Relaxed surfaces of RhNiAs (Pnma)

Miller indices refer to the conventional cell with roughly a = 5.8 Å, b = 3.8 Å, c = 7.2 Å. A slab's termination, or an adsorbate's site, needn't be the most stable one. Unless it was free, the lattice is the bulk crystal's, which may come from another functional.

A (210) slab (20 As, 20 Ni and 20 Rh atoms), relaxed in r2SCAN:
60
Lattice="7.0104 0 0 0 9.5213 0 0 0 24.9572" pbc="T T F"
As 6.085 2.14 7.214
As 4.43 6.901 7.214
Rh 4.761 4.347 7.611
Rh 5.755 9.108 7.611
Ni 3.923 1.658 7.834
Ni 6.592 6.418 7.834
Ni 0.417 3.946 7.879
Ni 3.088 8.707 7.879
As 2.583 3.471 8.25
As 0.923 8.232 8.25
Rh 1.12 1.238 8.331
Rh 2.386 5.999 8.331
As 4.379 0.198 9.527
As 6.136 4.959 9.527
Rh 5.813 2.386 9.797
Rh 4.702 7.146 9.797
Ni 3.911 4.479 10.103
Ni 6.605 9.24 10.103
Ni 3.038 2.091 10.174
Ni 0.467 6.852 10.174
Rh 1.16 4.138 10.583
Rh 2.345 8.899 10.583
As 0.893 1.59 10.744
As 2.612 6.351 10.744
As 4.399 3.073 11.868
As 6.116 7.833 11.868
Rh 4.672 0.539 12.064
Rh 5.843 5.299 12.064
Ni 6.585 2.621 12.442
Ni 3.93 7.381 12.442
Ni 0.425 0.164 12.516
Ni 3.08 4.925 12.516
Rh 2.338 2.246 12.893
Rh 1.167 7.007 12.893
As 0.894 4.473 13.089
As 2.611 9.234 13.089
As 6.117 1.195 14.213
As 4.398 5.956 14.213
Rh 4.665 3.408 14.375
Rh 5.85 8.168 14.375
Ni 3.973 0.694 14.783
Ni 6.543 5.454 14.783
Ni 0.405 3.067 14.854
Ni 3.1 7.827 14.854
Rh 1.197 0.399 15.16
Rh 2.308 5.16 15.16
As 2.631 2.587 15.43
As 0.874 7.348 15.43
Rh 5.891 1.547 16.626
Rh 4.625 6.308 16.626
As 6.088 4.074 16.707
As 4.428 8.835 16.707
Ni 3.087 1.127 17.123
Ni 3.922 3.599 17.079
Ni 0.418 5.888 17.123
Ni 6.593 8.36 17.079
Rh 1.256 3.199 17.346
Rh 2.25 7.959 17.346
As 0.925 0.645 17.743
As 2.58 5.406 17.743
